Relaxed surfaces of FeSnB2O6 (R-3)

Miller indices refer to the conventional cell with roughly a = 4.8 Å, c = 15.1 Å. A slab's termination, or an adsorbate's site, needn't be the most stable one. Unless it was free, the lattice is the bulk crystal's, which may come from another functional.

A (01-12) slab (8 B, 4 Fe, 24 O and 4 Sn atoms), relaxed in r2SCAN:
40
Lattice="4.7198 0 0 -0.0564 5.7341 0 0 0 28.729" pbc="T T F"
O 1.127 4.866 7.332
B 4.558 4.844 7.719
O 3.792 0.239 7.929
O 3.923 3.664 8.129
Fe 4.617 1.823 8.899
Sn 2.323 4.706 8.916
O 1.616 2.862 9.64
O 0.849 0.037 9.841
B 2.284 2.326 10.735
O 3.347 5.142 10.685
O 3.662 2.312 10.752
B 0.001 5.149 10.775
O 1.603 1.799 11.804
O 0.631 4.532 11.833
Sn 4.651 2.73 12.549
Fe 2.291 5.609 12.545
O 4.007 0.918 13.313
O 3.008 3.713 13.306
O 0.923 3.15 14.323
B 2.294 3.15 14.34
O 1.339 0.358 14.397
B 4.688 0.357 14.38
O 2.976 2.59 15.407
O 3.918 5.529 15.413
Sn 2.331 0.778 16.17
Fe 4.634 3.633 16.175
O 0.66 1.708 16.916
O 1.575 4.71 16.886
B 2.205 4.092 17.944
O 3.32 1.195 17.968
B 4.699 1.181 17.985
O 3.579 4.1 18.034
O 1.413 3.471 18.877
O 0.646 0.647 19.081
Fe 2.363 1.683 19.819
Sn 4.603 4.535 19.804
O 3.003 5.575 20.59
O 3.19 3.265 20.79
B 2.368 4.395 21
O 1.079 4.373 21.387

A (10-14) slab (8 B, 4 Fe, 24 O and 4 Sn atoms), relaxed in r2SCAN:
40
Lattice="4.7198 0 0 0.0366 7.4731 0 0 0 24.2933" pbc="T T F"
O 1.514 3.271 7.177
O 3.106 6.979 7.242
O 0.973 0.532 7.824
B 2.375 0.45 7.865
B 2.256 4.126 7.934
O 3.639 4.087 7.904
Fe 4.626 6.097 8.014
Sn 0.014 2.333 8.105
O 3.017 1.415 8.693
O 1.607 5.041 8.781
O 0.645 2.618 10.014
O 3.967 6.324 10.025
Fe 2.337 1.603 10.74
O 3.303 3.553 10.739
Sn 2.296 5.361 10.718
B 4.674 3.54 10.78
O 1.33 7.187 10.757
B 4.676 7.203 10.809
O 3.976 0.632 11.611
O 0.654 4.428 11.551
O 1.563 1.887 12.742
O 2.961 5.683 12.682
B 2.263 2.775 13.513
O 0.924 6.601 13.537
B 2.298 6.585 13.484
Sn 4.641 0.953 13.575
O 3.635 2.762 13.554
Fe 4.6 4.712 13.553
O 1.573 3.697 14.279
O 3.007 7.464 14.268
O 0.611 1.274 15.512
O 3.92 4.9 15.6
Sn 2.203 3.981 16.188
Fe 2.31 0.216 16.279
O 3.298 2.227 16.389
B 4.681 2.188 16.358
B 4.561 5.865 16.428
O 1.244 5.782 16.469
O 0.703 3.043 17.116
O 3.868 6.81 17.051

A (0001) slab (12 B, 6 Fe, 36 O and 6 Sn atoms), relaxed in r2SCAN:
60
Lattice="4.7198 0 0 -0.0198 8.2355 0 0 0 29.4184" pbc="T T F"
Fe 4.702 0.004 7.853
O 3.854 1.616 8.314
O 3.684 6.7 8.333
O 1.797 8.085 8.287
O 1.279 2.6 8.428
B 4.662 2.78 8.424
B 2.303 6.783 8.389
O 4.001 3.933 8.527
O 1.542 5.71 8.488
Sn 2.298 1.449 9.672
Sn 4.677 5.393 9.664
O 3.274 0.005 10.788
B 4.633 8.207 10.838
O 0.637 1.155 10.857
O 2.998 2.905 10.936
O 0.951 4.111 10.947
B 2.321 4.11 10.921
O 3.016 5.296 10.911
O 0.579 7.005 10.851
Fe 4.672 2.716 12.211
Fe 2.274 6.846 12.161
O 1.596 0.159 13.468
B 2.302 1.342 13.489
O 3.677 1.312 13.482
O 1.627 2.542 13.501
O 3.934 4.284 13.512
O 1.291 5.446 13.502
B 4.636 5.467 13.498
O 3.967 6.674 13.476
Sn 2.275 4.098 14.717
Sn 4.645 8.193 14.704
O 0.589 1.509 15.918
O 3.262 2.741 15.934
B 4.636 2.712 15.928
O 0.629 3.89 15.948
O 0.905 6.843 15.919
B 2.28 6.826 15.927
O 2.98 8.009 15.907
O 2.954 5.621 15.956
Fe 2.254 1.339 17.208
Fe 4.631 5.442 17.26
O 3.916 1.153 18.484
O 3.87 6.999 18.51
O 1.22 8.181 18.475
B 4.57 8.179 18.5
O 1.562 2.894 18.567
O 3.643 4.049 18.636
B 2.266 4.077 18.58
O 1.593 5.276 18.558
Sn 4.618 2.601 19.752
Sn 2.213 6.897 19.75
O 2.911 0.118 20.893
O 0.628 6.579 20.926
B 2.254 1.272 21
O 0.917 1.456 21.001
B 4.587 5.506 21.026
O 3.062 2.436 21.108
O 0.377 4.205 21.13
O 3.207 5.588 21.082
Fe 2.212 4.048 21.566

A (10-10) slab (16 B, 8 Fe, 48 O and 8 Sn atoms), relaxed in r2SCAN with the first 40 atoms held:
80
Lattice="4.7198 0 0 0.1495 15.1386 0 0 0 29.0377" pbc="T T F"
O 0.77 6.37 12.269
O 4.169 13.861 12.29
O 3.755 3.756 12.436
Fe 2.35 0.018 12.46
B 2.381 3.758 12.458
Sn 2.425 7.587 12.46
O 1.094 11.419 12.484
B 2.469 11.416 12.462
O 0.68 1.313 12.63
O 4.08 8.804 12.651
O 3.176 11.422 13.642
O 1.707 3.775 13.662
B 4.726 1.33 13.834
Fe 4.756 5.07 13.833
O 1.442 8.808 13.809
B 4.787 8.81 13.831
Sn 4.831 12.639 13.833
O 3.351 1.332 13.856
O 3.086 6.365 14.003
O 1.766 13.857 14.024
O 0.714 1.336 15.014
O 4.113 8.827 15.035
Sn 2.368 2.553 15.205
O 1.038 6.384 15.229
B 2.413 6.382 15.207
Fe 2.443 10.122 15.205
B 2.474 13.862 15.203
O 3.848 13.86 15.181
O 4.023 3.77 15.396
O 0.773 11.417 15.375
O 3.12 6.388 16.387
O 1.8 13.879 16.407
Fe 4.7 0.036 16.578
O 1.385 3.773 16.554
B 4.731 3.776 16.576
Sn 4.775 7.605 16.578
O 3.444 11.436 16.602
B 4.819 11.434 16.579
O 3.03 1.331 16.748
O 1.71 8.822 16.769
O 3.647 11.954 8.212
O 1.038 13.229 8.226
O 3.04 0.864 8.473
Fe 4.853 15.055 8.518
B 0.212 12.136 8.568
O 0.843 11.293 9.5
B 2.433 1.26 9.594
O 1.03 1.434 9.619
Sn 2.451 12.569 9.682
O 4.007 13.879 10.001
O 3.108 1.42 10.826
O 3.6 6.973 10.943
O 1.036 8.224 10.895
Fe 0.196 10.044 11.032
O 1.466 13.874 11.012
Sn 0.092 2.514 11.13
B 4.815 13.861 11.093
O 3.136 11.34 11.245
O 1.682 3.71 11.28
B 0.168 7.174 11.303
B 2.311 8.018 17.735
O 4.064 3.852 17.793
O 0.798 11.481 17.758
B 2.385 1.331 17.944
Sn 2.387 12.678 17.908
O 1.014 1.318 18.026
Fe 2.282 5.148 18.007
O 1.443 6.968 18.142
O 3.599 8.219 18.095
O 4.092 13.772 18.211
O 3.193 1.313 19.037
Sn 0.029 2.623 19.356
O 1.449 13.757 19.418
B 4.766 13.932 19.444
O 1.636 3.899 19.537
Fe 2.346 0.138 20.52
B 2.267 3.056 20.469
O 4.159 14.326 20.564
O 1.441 1.963 20.812
O 3.552 3.238 20.825
